Relaxed structures: amorphous SiO2/HfO2 with an oxide layer of 75% Mo and 25% Ra

Each slab has the added oxide between SiO2 below and HfO2 above. Learned potentials melted, quenched and relaxed it. DFT then relaxed only its middle, for up to 12 steps.

A slab (Hf24Mo6O116Ra2Si24), relaxed in r2SCAN:
172
Lattice="10.5 0 0 0 10.5 0 0 0 31" pbc="T T F"
O 3.506 0.895 5.334
O 6.03 0.002 5.461
O 0.724 1.404 5.484
O 8.492 1.073 5.562
O 3.828 8.836 5.773
Si 4.524 10.298 5.997
Si 2.151 1.126 6.217
Si 9.848 1.529 6.341
O 1.508 7.546 6.334
Si 7.138 0.727 6.407
O 4.62 3.964 6.446
O 7.426 4.479 6.39
O 1.972 4.996 6.543
O 9.909 5.659 6.624
O 9.697 3.078 6.748
Si 2.565 8.672 6.817
O 1.912 10.171 6.938
O 6.497 2.115 6.977
Si 6.124 3.7 7.049
Si 0.924 6.165 7.008
O 2.488 2.455 7.112
Si 3.104 3.962 7.113
Si 8.919 4.444 7.096
O 4.598 0.019 7.635
O 7.571 10.186 7.59
O 9.974 0.565 7.654
O 3.237 8.404 8.291
Si 8.942 10.105 8.472
O 6.092 4.233 8.592
O 3.309 4.565 8.578
O 0.801 6.593 8.577
O 8.658 4.427 8.714
O 9.435 8.549 8.707
Si 4.135 9.627 8.92
Si 10.38 7.542 9.526
O 5.455 8.925 9.486
Si 7.375 3.998 9.618
O 8.698 0.002 10.035
O 3.838 2.534 10.129
Si 3.368 4.067 10.104
O 3.425 10.481 10.084
O 7.142 2.489 10.168
O 9.236 6.731 10.291
O 0.824 8.278 10.626
O 6.369 6.705 10.685
O 1.94 4.104 10.841
O 4.388 4.988 10.932
Si 5.834 8.238 10.869
Si 3.881 1.214 11.046
O 7.739 4.714 11.031
O 5.416 1.03 11.496
Si 8.896 5.731 11.48
Si 8.202 10.095 11.531
O 6.863 9.198 11.584
Si 6.737 1.951 11.652
Si 5.172 6.144 11.695
O 10.265 4.975 11.833
O 4.587 7.695 11.821
O 2.119 6.438 11.934
Si 1.36 4.991 12.056
Si 1.436 7.905 12.093
O 7.892 1.001 12.244
O 2.983 1.302 12.389
O 9.161 9.198 12.446
O 2.261 9.188 12.643
O 6.473 3.115 12.709
O 8.448 6.586 12.8
O 0.241 0.547 13.094
O 5.584 5.562 13.137
O 0.351 7.574 13.257
Si 9.28 7.896 13.384
Mo 1.83 0.308 13.549
O 1.613 4.377 13.524
O 9.62 2.975 13.741
Si 6.143 4.203 13.825
O 1.667 2.095 14.744
O 4.913 3.474 14.652
Mo 0.326 3.583 14.716
O 7.321 4.549 14.843
O 8.798 7.911 14.908
O 1.912 10.21 15.212
O 10.135 5.231 15.291
Hf 8.332 6.094 15.601
O 6.272 6.94 15.839
O 2.62 4.175 16.228
Mo 4.082 3.259 16.266
O 10.46 2.869 16.412
Hf 1.383 1.327 16.708
O 3.682 1.522 16.738
O 4.934 9.306 17.03
Mo 5.222 7.544 17.102
O 3.73 6.716 17.2
O 10.217 0.267 17.261
O 0.666 7.91 17.303
O 5.097 3.935 17.442
O 8.521 6.007 17.559
O 2.08 10.203 17.963
Ra 1.209 5.372 18.143
Mo 0.325 9.296 18.246
Hf 4.053 0.113 18.414
O 1.662 2.347 18.38
Ra 8.575 2.208 18.638
O 6.146 7.295 18.659
O 9.017 8.868 18.665
O 5.608 1.304 18.849
Hf 8.359 7.099 19.202
O 4.064 9.1 19.894
O 0.758 8.958 19.97
O 3.364 1.064 20.134
O 0.106 3.717 20.086
O 6.644 3.726 20.088
O 3.415 3.63 20.2
O 9.773 6.278 20.203
O 10.404 0.956 20.276
O 6.847 9.436 20.323
Hf 1.511 2.254 20.381
Hf 5.08 2.461 20.412
Hf 5.452 7.792 20.637
O 7.243 6.729 20.908
O 1.774 5.987 21.172
O 7.84 1.305 21.283
O 4.838 6.102 21.382
Hf 0.012 4.982 21.576
Hf 3.255 4.906 21.743
Hf 6.83 4.874 21.675
Hf 0.222 10.053 21.657
Hf 3.419 10.181 21.718
O 5.331 0.862 21.799
Mo 7.049 10.396 21.796
O 1.757 0.884 21.975
O 1.626 3.61 22.22
O 5.193 3.654 22.238
O 8.654 4.172 22.18
O 8.692 9.387 22.212
O 1.863 8.92 22.25
O 5.208 8.899 22.279
O 3.442 4.942 23.859
O 6.947 4.941 23.855
O 10.457 4.941 23.859
O 3.451 10.191 23.866
O 6.955 10.192 23.868
O 10.456 10.193 23.862
O 3.454 2.415 24.059
O 6.958 2.416 24.056
O 10.457 2.415 24.061
O 3.45 7.666 24.06
O 6.951 7.665 24.051
O 10.45 7.667 24.054
Hf 1.705 3.533 24.347
Hf 5.204 3.531 24.34
Hf 8.708 3.53 24.343
Hf 1.7 8.783 24.347
Hf 8.702 8.783 24.346
Hf 5.202 8.783 24.35
Hf 3.456 0.946 25.45
Hf 6.957 0.948 25.45
Hf 3.448 6.193 25.444
Hf 6.949 6.196 25.439
Hf 10.45 6.197 25.444
Hf 10.456 0.944 25.45
O 1.701 4.903 25.821
O 5.197 4.902 25.809
O 8.701 4.905 25.81
O 1.703 10.152 25.822
O 5.205 10.153 25.823
O 8.71 10.153 25.82
O 1.707 2.095 25.877
O 5.208 2.095 25.87
O 8.706 2.096 25.877
O 1.697 7.346 25.874
O 5.202 7.343 25.872
O 8.698 7.345 25.871

A slab (Hf24Mo6O116Ra2Si24), relaxed in r2SCAN:
172
Lattice="10.5 0 0 0 10.5 0 0 0 31" pbc="T T F"
O 4.682 3.587 5.431
O 3.889 1.062 5.515
O 7.399 4.626 5.543
O 5.248 6.187 5.508
O 4.439 8.883 5.605
O 0.279 1.008 5.947
O 2.062 2.992 5.867
Si 5.783 4.693 5.926
O 9.86 3.636 6.119
Si 3.622 2.554 6.154
O 8.658 9.953 6.204
O 9.553 6.292 6.277
Si 5.192 7.603 6.303
Si 4.602 10.347 6.312
Si 0.587 2.57 6.439
Si 8.778 4.847 6.443
O 6.201 0.14 6.48
O 6.732 8.081 6.58
O 0.325 8.695 6.714
Si 10.162 10.208 6.745
Si 7.301 9.563 6.982
Si 10.303 7.266 7.368
O 5.727 4.439 7.518
O 4.367 7.405 7.673
O 3.867 2.398 7.773
O 4.069 10.345 7.857
O 8.222 4.952 7.99
O 1.017 6.368 7.984
O 0.714 2.523 8.055
O 10.142 0.188 8.299
O 9.318 7.638 8.612
O 7.586 9.566 8.585
Si 6.739 4.906 8.676
Si 4.22 1.172 8.799
Si 10.347 1.604 9.066
Si 4.479 6.776 9.146
O 8.936 2.354 9.312
O 3.244 5.72 9.296
O 5.983 6.195 9.286
Si 1.642 5.961 9.43
O 5.694 1.337 9.481
Si 8.501 8.648 9.572
O 6.856 3.894 9.896
O 3.196 0.979 10.039
O 0.99 4.646 10.158
O 4.298 7.883 10.299
O 1.333 7.22 10.42
O 0.56 1.406 10.476
Si 8.148 3.153 10.483
O 7.546 7.865 10.644
O 9.474 9.486 10.588
Si 6.153 1.176 11.049
O 9.11 4.247 11.192
O 6.491 10.132 11.318
O 7.481 2.019 11.428
Si 3.468 0.751 11.634
Si 0.177 4.459 11.575
Si 4.102 8.185 11.873
Si 6.948 8.709 11.902
O 4.852 1.538 11.955
Si 1.309 7.182 12.048
O 3.636 9.703 12.016
Si 0.699 1.556 12.073
Si 9.711 9.46 12.201
O 0.487 3.118 12.442
O 2.213 1.244 12.492
O 0.565 5.777 12.456
O 2.887 7.278 12.506
O 5.609 8.021 12.552
O 0.394 8.413 12.573
O 10.157 0.454 12.714
O 6.922 4.889 12.815
O 8.255 9.032 12.884
O 6.611 1.706 14.339
Mo 7.359 5.027 14.458
O 3.842 2.034 14.817
O 9.033 4.312 14.777
O 7.202 6.684 14.956
Mo 5.387 2.334 15.448
O 6.041 4.214 15.499
O 2.462 8.527 15.483
O 9.999 1.896 15.741
O 1.282 4.225 15.772
O 9.632 8.342 15.814
Ra 7.983 0.018 15.868
Mo 9.849 3.482 16.342
O 5.72 1.327 16.835
O 2.242 0.302 16.856
O 9.589 5.874 17.008
O 2.685 6.119 17.03
Mo 2.398 9.135 17.059
Ra 5.465 6.418 17.197
O 8.414 3.361 17.33
Mo 2.25 4.479 17.295
Mo 9.524 7.562 17.347
O 3.827 3.623 17.406
O 7.836 8.191 17.771
O 4.031 8.678 17.798
O 0.555 3.465 17.851
O 0.719 8.413 17.852
O 2.245 4.673 19.273
O 5.931 4.626 19.411
O 9.535 7.268 19.505
O 5.889 2.128 19.611
O 5.849 7.333 19.638
O 5.935 9.825 19.601
O 9.386 9.767 19.618
O 2.357 9.862 19.561
O 9.348 2.075 19.652
O 2.392 2.206 19.686
O 9.335 4.571 19.661
O 2.417 7.381 19.736
Hf 4.192 3.3 19.784
Hf 0.53 3.355 19.949
Hf 7.641 3.401 19.921
Hf 4.141 8.699 19.935
Hf 7.609 8.681 19.929
Hf 0.678 8.671 20.018
Hf 5.898 0.75 21.117
Hf 9.379 0.71 21.134
Hf 2.387 0.772 21.112
O 4.079 4.819 21.146
Hf 2.385 6 21.132
Hf 5.857 5.954 21.102
Hf 9.385 5.967 21.117
O 0.681 4.848 21.339
O 7.58 4.841 21.38
O 0.654 10.127 21.422
O 4.13 10.142 21.363
O 7.636 10.115 21.407
O 4.176 2.161 21.539
O 7.688 7.371 21.511
O 0.611 2.115 21.585
O 7.617 2.153 21.567
O 0.594 7.364 21.6
O 4.166 7.354 21.597
O 2.394 0.98 23.246
O 9.39 0.982 23.246
O 2.385 6.23 23.25
O 5.883 6.23 23.249
O 5.895 0.98 23.25
O 9.379 6.232 23.252
O 2.387 3.509 23.439
O 5.888 3.508 23.446
O 9.387 3.512 23.443
O 2.388 8.759 23.444
O 5.89 8.759 23.446
O 9.389 8.759 23.445
Hf 0.637 2.397 23.725
Hf 4.137 2.395 23.729
Hf 7.638 2.395 23.733
Hf 0.637 7.646 23.732
Hf 4.138 7.646 23.73
Hf 7.637 7.644 23.734
Hf 2.385 4.981 24.833
Hf 5.884 4.983 24.835
Hf 9.384 4.982 24.836
Hf 2.391 10.233 24.831
Hf 5.892 10.232 24.836
Hf 9.391 10.233 24.833
O 0.64 1.028 25.198
O 4.142 1.031 25.207
O 7.643 1.029 25.209
O 0.63 6.277 25.206
O 4.133 6.28 25.207
O 7.628 6.277 25.21
O 0.637 3.834 25.256
O 4.132 3.837 25.255
O 7.636 3.835 25.26
O 0.641 9.086 25.26
O 4.14 9.089 25.255
O 7.642 9.085 25.261

A slab (Hf24Mo6O116Ra2Si24), relaxed in r2SCAN:
172
Lattice="10.5 0 0 0 10.5 0 0 0 31" pbc="T T F"
O 6.337 0.711 5.449
O 6.951 3.549 5.379
O 4.456 2.57 5.75
O 8.089 6.135 5.705
O 9.718 8.455 5.762
Si 6.037 2.273 5.89
O 7.079 8.586 5.931
O 1.895 8.942 5.913
O 0.237 0.528 6.056
Si 8.378 7.651 6.297
O 2.039 2.406 6.386
Si 7.242 4.876 6.351
O 3.613 6.975 6.44
Si 0.393 9.435 6.355
O 4.548 9.423 6.42
Si 6.135 9.835 6.37
O 5.799 5.492 6.745
Si 3.227 8.515 6.768
O 9.952 2.892 6.877
Si 0.662 1.818 6.962
Si 3.451 2.865 7.005
O 3.433 4.455 7.287
Si 4.321 5.8 7.311
O 6.229 2.314 7.488
O 8.01 4.345 7.696
O 8.595 7.397 7.884
O 6.647 10.227 7.868
O 0.296 9.447 7.968
Si 8.977 3.139 8.16
O 2.76 8.645 8.342
O 3.767 2.085 8.423
Si 6.831 1.205 8.489
O 0.946 1.65 8.573
O 8.358 1.677 8.591
O 4.397 6.359 8.807
Si 1.286 8.733 9.03
O 0.512 7.299 9.206
Si 9.367 7.296 9.299
O 9.849 3.477 9.485
O 5.926 1.25 9.818
Si 4.422 1.879 9.879
Si 0.619 2.548 9.906
O 9.048 5.976 10.193
O 8.816 8.566 10.153
O 1.725 3.643 10.41
Si 4.266 6.631 10.388
O 1.229 9.522 10.406
O 4.578 3.292 10.601
O 3.459 0.895 10.72
O 2.705 6.242 10.711
O 4.775 8.098 10.884
O 0.333 1.473 11.085
O 5.21 5.652 11.259
Si 1.985 4.939 11.387
Si 0.624 10.45 11.586
Si 9.461 5.811 11.766
Si 8.655 8.696 11.765
Si 4.731 4.238 11.888
O 0.537 5.399 11.968
O 7.084 9.016 12.081
Si 5.481 8.698 12.246
O 9.739 9.847 12.202
Si 3.383 0.503 12.297
O 9.128 7.275 12.432
O 3.163 4.452 12.471
O 8.526 4.68 12.467
O 4.616 10.019 12.627
O 1.876 10.48 12.63
O 5.901 3.762 12.869
O 3.559 1.889 13.127
O 5.297 7.664 13.473
Mo 7.382 4.426 13.966
Mo 2.938 2.719 14.7
O 7.665 2.979 14.747
O 5.952 5.425 14.76
Si 5.681 7.024 14.908
O 1.51 3.862 14.998
O 8.448 5.529 14.995
O 1.899 8.861 15.35
O 4.267 3.468 15.439
O 7.061 7.657 15.459
O 2.602 1.37 15.667
O 1.911 6.253 16.046
O 4.467 7.1 15.963
O 9.677 8.275 15.962
Mo 8.629 7.001 16.356
Mo 2.715 7.795 16.377
Mo 0.826 4.487 16.743
O 4.069 9.525 16.715
O 10.47 3.033 16.948
O 9.996 5.709 17.016
O 5.03 1.638 17.407
Ra 10.268 0.046 17.501
Mo 3.949 0.371 17.842
O 7.972 7.291 17.927
O 2.006 4.413 18.037
Ra 5.016 4.356 17.951
O 2.235 8.093 18.082
O 8.066 0.893 18.226
O 2.304 0.992 18.213
O 4.253 10.304 19.539
O 9.388 9.112 19.742
O 3.601 6.08 19.866
Hf 7.627 1.194 19.998
O 3.628 2.809 19.969
O 6.317 2.915 19.991
O 8.857 2.946 20.045
O 6.339 6.081 20.007
O 1.106 2.706 20.149
O 1.085 6.142 20.087
O 8.871 6.11 20.119
Hf 2.297 7.773 20.188
O 1.492 9.729 20.162
O 6.733 9.703 20.169
Hf 7.844 7.932 20.309
Hf 2.385 1.091 20.417
Hf 2.339 4.444 20.413
Hf 7.715 4.508 20.606
O 3.921 8.139 21.335
O 9.17 0.828 21.362
Hf 4.988 6.265 21.493
Hf 10.334 9.624 21.479
Hf 5.237 9.784 21.529
Hf 4.987 2.73 21.58
Hf 10.191 2.663 21.582
Hf 10.235 6.193 21.632
O 3.855 0.934 21.777
O 3.838 4.508 21.819
O 9.079 7.957 21.924
O 1.095 0.976 22.041
O 6.361 1.063 21.979
O 1.116 4.462 22.038
O 1.159 7.887 21.962
O 6.372 7.92 21.985
O 6.338 4.474 22.083
O 9.098 4.455 22.052
O 5.217 2.716 23.696
O 10.468 2.715 23.689
O 5.218 6.215 23.697
O 10.468 6.216 23.691
O 5.218 9.715 23.696
O 10.469 9.715 23.692
O 2.495 2.711 23.892
O 7.743 2.711 23.892
O 2.496 6.211 23.89
O 7.744 6.212 23.891
O 2.497 9.711 23.888
O 7.746 9.71 23.892
Hf 1.384 0.961 24.175
Hf 6.633 0.96 24.181
Hf 1.383 4.461 24.174
Hf 6.632 4.461 24.18
Hf 1.383 7.961 24.174
Hf 6.632 7.961 24.18
Hf 3.968 2.709 25.281
Hf 9.221 2.71 25.275
Hf 3.967 6.21 25.28
Hf 9.22 6.21 25.276
Hf 3.968 9.709 25.279
Hf 9.221 9.709 25.278
O 0.015 0.964 25.648
O 0.015 4.462 25.647
O 0.016 7.963 25.649
O 2.823 0.96 25.703
O 5.264 0.962 25.653
O 8.075 0.96 25.704
O 2.823 4.462 25.702
O 5.264 4.462 25.654
O 8.075 4.461 25.702
O 2.822 7.96 25.701
O 5.264 7.964 25.654
O 8.075 7.96 25.705

A slab (Hf24Mo6O116Ra2Si24), relaxed in r2SCAN:
172
Lattice="10.5 0 0 0 10.5 0 0 0 31" pbc="T T F"
O 7.549 8.555 5.406
O 10.416 8.448 5.543
O 9.002 6.321 5.587
O 5.518 10.246 5.75
O 6.22 2.295 5.937
Si 8.935 7.883 5.947
O 3.552 1.296 6.047
O 8.865 1.651 6.13
O 2.024 6.709 6.2
O 2.268 9.375 6.159
O 0.997 1.225 6.276
O 0.493 4.634 6.346
Si 5.123 1.172 6.428
O 8.237 4.099 6.397
Si 1.264 8.144 6.446
Si 6.49 9.203 6.485
Si 7.66 2.62 6.649
Si 9.44 5.14 6.615
Si 2.34 0.419 6.681
Si 10.136 1.412 7.101
Si 1.809 5.321 7.066
O 5.609 8.139 7.34
O 3.163 4.462 7.368
O 7.305 10.165 7.533
O 8.773 8.165 7.555
O 9.89 0.076 7.979
O 0.75 8.021 7.995
O 5.156 1.197 8.065
O 10.246 2.674 8.129
O 9.471 5.821 8.093
O 2.434 0.303 8.291
O 7.465 2.416 8.254
Si 8.641 9.618 8.257
O 1.423 5.681 8.619
O 5.323 3.706 8.766
Si 4.047 4.688 8.76
O 4.529 6.225 8.772
Si 0.167 6.698 8.792
Si 5.025 7.752 8.816
Si 6.013 2.256 8.962
O 3.753 8.69 9.233
Si 2.823 9.981 9.613
Si 10.232 2.889 9.734
O 8.437 9.419 9.828
O 6.272 7.787 9.878
O 3.316 4.322 10.156
O 1.258 2.707 10.254
O 9.706 4.314 10.314
O 10.285 7.153 10.263
O 9.296 1.76 10.426
O 6.193 1.735 10.469
O 1.461 9.668 10.473
O 3.688 0.452 10.56
Si 7.34 8.655 10.733
Si 2.328 3.527 11.143
O 6.441 9.725 11.492
Si 6.358 0.816 11.799
Si 9.08 4.545 11.825
Si 9.831 7.378 11.785
O 8.259 7.828 11.807
O 7.618 5.031 11.908
Si 1.008 9.908 12.033
Si 3.516 0.913 12.109
Si 9.245 1.64 12.051
O 3.044 2.459 12.122
O 1.652 4.633 12.109
O 10.393 0.538 12.381
O 7.768 1.174 12.514
O 9.991 5.896 12.536
O 0.336 8.46 12.477
O 9.533 3.156 12.63
O 5.014 0.852 12.705
O 2.392 10.408 12.772
O 5.935 3.336 13.381
Ra 5.966 6.08 13.639
Mo 1.34 5.413 13.797
O 2.731 6.375 13.886
O 1.609 4.1 14.804
Mo 5.83 2.865 15.046
O 0.151 6.389 15.123
O 9.006 10.261 15.096
O 6.241 9.563 15.249
O 4.646 1.467 15.301
O 7.961 7.5 15.25
O 8.327 5.004 15.644
O 7.375 2.266 15.66
O 5.416 4.37 15.788
O 4.701 7.256 15.837
Mo 7.895 9.346 15.97
Mo 9.186 6.372 16.17
Hf 5.208 0.182 16.715
O 3.103 0.078 16.971
O 2.283 7.439 17.054
O 9.038 8.21 17.285
Mo 3.933 7.235 17.37
O 0.266 10.289 17.433
O 7.346 10.354 17.381
O 1.38 2.22 17.741
Ra 8.908 2.276 17.782
O 9.571 5.699 17.842
O 5.386 1.78 17.868
Mo 1.777 0.593 18.032
O 4.3 5.565 18.015
O 4.821 8.92 17.979
Hf 9.934 8.958 19.031
O 3.121 0.872 19.64
O 0.826 7.404 19.581
Hf 4.86 2.064 19.688
O 6.056 3.839 19.72
O 0.51 4.042 19.693
O 3.571 7.324 19.659
O 0.965 10.276 19.658
Hf 10.059 5.792 19.845
O 6.073 7.108 19.83
O 5.856 0.213 19.947
O 8.685 10.169 19.936
Hf 4.586 5.407 20.015
Hf 4.984 8.843 20.032
O 3.487 3.555 20.059
O 8.865 7.569 20.131
O 8.277 2.17 20.75
O 8.412 5.238 20.921
Hf 1.8 3.906 21.138
Hf 7.408 0.405 21.204
Hf 2.11 7.4 21.164
Hf 2.002 0.149 21.318
Hf 7.2 3.695 21.342
Hf 7.375 7.055 21.311
O 3.398 9.141 21.292
O 3.071 5.596 21.381
O 1.264 2.019 21.71
O 5.859 2.044 21.688
O 5.947 5.493 21.738
O 0.63 5.696 21.662
O 6.45 8.938 21.66
O 0.843 9.013 21.769
O 4.211 0.281 23.309
O 9.462 0.28 23.301
O 4.206 3.785 23.311
O 9.458 3.788 23.301
O 4.207 7.282 23.311
O 9.459 7.28 23.301
O 1.488 0.277 23.5
O 6.736 0.279 23.502
O 1.486 3.776 23.503
O 6.733 3.78 23.506
O 1.486 7.276 23.505
O 6.735 7.279 23.507
Hf 0.376 2.026 23.785
Hf 5.623 2.029 23.795
Hf 0.372 5.527 23.788
Hf 5.621 5.53 23.796
Hf 0.376 9.025 23.786
Hf 5.624 9.03 23.794
Hf 2.958 0.275 24.892
Hf 8.212 0.278 24.887
Hf 2.957 3.775 24.895
Hf 8.211 3.78 24.889
Hf 2.958 7.275 24.895
Hf 8.212 7.278 24.89
O 1.812 2.024 25.316
O 4.254 2.029 25.266
O 7.066 2.029 25.316
O 9.506 2.031 25.255
O 1.811 5.524 25.318
O 4.252 5.53 25.269
O 7.064 5.529 25.319
O 9.504 5.532 25.262
O 1.812 9.027 25.317
O 4.254 9.028 25.266
O 7.066 9.031 25.317
O 9.506 9.028 25.257

A slab (Hf24Mo6O116Ra2Si24), relaxed in r2SCAN:
172
Lattice="10.5 0 0 0 10.5 0 0 0 31" pbc="T T F"
O 5.884 4.93 5.402
O 6.747 2.186 5.489
O 7.482 9.965 5.555
O 4.007 6.961 5.687
O 6.456 7.503 5.7
O 4.28 2.982 5.851
O 2.08 8.963 5.895
O 2.395 1.121 5.971
O 1.597 6.34 6.024
Si 5.82 3.424 6.058
O 1.711 3.65 6.055
Si 5.43 6.338 6.13
Si 7.099 0.85 6.355
Si 2.645 7.499 6.376
O 8.898 7.745 6.413
Si 7.484 8.54 6.367
Si 2.865 2.581 6.492
O 9.919 5.189 6.474
Si 1.023 4.974 6.666
Si 1.762 10.338 6.725
O 0.201 0.15 7.055
O 5.765 0.5 7.255
Si 9.241 6.435 7.303
O 8.332 1.097 7.375
O 6.34 3.605 7.599
O 5.428 6.012 7.745
O 7.07 8.876 7.915
O 7.943 5.783 7.995
O 2.886 7.628 7.981
O 3.097 2.569 8.091
Si 9.657 0.679 8.185
O 2.472 10.2 8.169
O 1.308 4.886 8.268
Si 6.574 5.019 8.382
O 10.321 6.966 8.425
Si 6.027 9.979 8.505
Si 3.154 8.936 8.903
O 10.076 2.051 8.98
O 4.735 9.194 9.033
Si 0.449 5.701 9.375
O 9.542 10.264 9.542
O 6.607 0.35 9.721
Si 3.056 2.629 9.669
O 6.677 4.788 9.974
O 10.048 4.485 10.093
Si 0.021 2.902 10.238
O 3.976 3.834 10.239
O 3.628 1.241 10.292
O 1.623 2.936 10.327
O 2.45 8.879 10.331
O 1.327 6.36 10.539
Si 9.657 0.273 11.124
Si 6.817 0.888 11.224
O 7.106 2.49 11.17
O 10.019 1.868 11.399
Si 6.81 4.061 11.418
O 8.159 0.123 11.774
Si 1.89 9.304 11.778
O 0.352 9.855 11.763
Si 3.887 1.085 11.899
Si 3.962 4.028 11.862
Si 1.886 6.358 12.048
O 5.454 0.677 12.103
O 3.131 5.357 12.225
O 5.473 4.306 12.284
O 2.877 10.428 12.433
O 3.549 2.575 12.522
O 7.876 4.696 12.466
O 1.987 7.881 12.586
O 5.48 8.129 12.568
O 0.761 5.614 12.989
Si 8.13 4.814 14.046
Mo 5.147 8.226 14.236
O 9.459 3.959 14.408
O 8.824 6.247 14.443
Mo 0.127 5.484 14.67
O 3.885 7.155 14.727
O 4.559 9.888 14.944
O 6.926 4.52 15.122
O 6.506 7.86 15.262
O 0.443 6.995 15.443
O 1.232 4.472 15.734
O 6.791 1.008 15.804
Mo 5.292 0.423 16.334
O 4.197 1.734 16.593
O 9.443 1.734 16.849
O 3.651 4.586 17.049
Mo 7.179 4.601 16.994
O 8.868 4.894 17.07
Ra 8.977 7.825 17.162
Ra 3.882 7.436 17.381
Mo 2.011 4.431 17.489
O 6.442 6.067 17.727
O 6.622 3.168 17.836
O 5.351 9.813 17.839
O 1.409 6.092 17.927
O 1.46 2.858 18.051
O 0.221 10.045 18.097
O 7.945 10.113 18.119
Mo 9.342 0.762 18.214
O 8.245 1.755 19.492
O 2.554 4.576 19.653
O 7.685 7.935 19.666
O 2.455 8.13 19.695
Hf 6.401 9.674 19.718
O 2.515 1.018 19.831
O 7.793 4.667 19.802
O 5.183 7.945 19.762
O 10.424 7.974 19.82
O 5.544 1.118 19.891
O 0.014 1.157 19.873
O 0.076 4.583 19.94
O 5.272 4.599 19.862
Hf 6.571 2.936 20.081
Hf 1.236 6.341 20.146
Hf 1.288 9.835 20.104
Hf 1.355 2.829 20.162
Hf 6.551 6.282 20.176
O 7.994 9.991 21.099
Hf 3.974 1.052 21.281
Hf 3.906 4.577 21.33
Hf 3.847 8.099 21.329
Hf 9.063 8.131 21.283
Hf 9.089 1.217 21.377
Hf 9.139 4.62 21.351
O 2.732 6.325 21.513
O 2.787 2.847 21.56
O 7.979 6.379 21.632
O 2.745 9.807 21.595
O 5.28 9.757 21.643
O 7.921 2.879 21.666
O 10.498 9.835 21.734
O 0.017 2.823 21.795
O 5.267 2.861 21.766
O 5.266 6.331 21.796
O 10.498 6.353 21.799
O 4.122 1.097 23.445
O 9.371 1.1 23.443
O 4.118 4.587 23.447
O 4.12 8.087 23.441
O 9.369 8.086 23.443
O 9.367 4.587 23.453
O 1.395 1.09 23.634
O 6.645 1.093 23.642
O 1.392 4.586 23.647
O 1.391 8.084 23.632
O 6.643 8.092 23.638
O 6.643 4.59 23.65
Hf 0.275 2.837 23.933
Hf 5.527 2.841 23.935
Hf 0.275 6.334 23.932
Hf 5.527 6.34 23.93
Hf 0.28 9.838 23.92
Hf 5.53 9.842 23.928
Hf 2.861 1.087 25.025
Hf 8.115 1.091 25.028
Hf 2.863 4.585 25.03
Hf 8.111 4.589 25.037
Hf 2.86 8.085 25.02
Hf 8.111 8.09 25.025
O 4.151 2.839 25.404
O 9.403 2.837 25.407
O 4.151 6.339 25.397
O 9.402 6.342 25.404
O 1.712 9.835 25.445
O 4.151 9.838 25.392
O 9.403 9.842 25.387
O 1.712 2.833 25.459
O 6.963 2.84 25.464
O 1.713 6.34 25.456
O 6.962 6.345 25.458
O 6.964 9.841 25.456
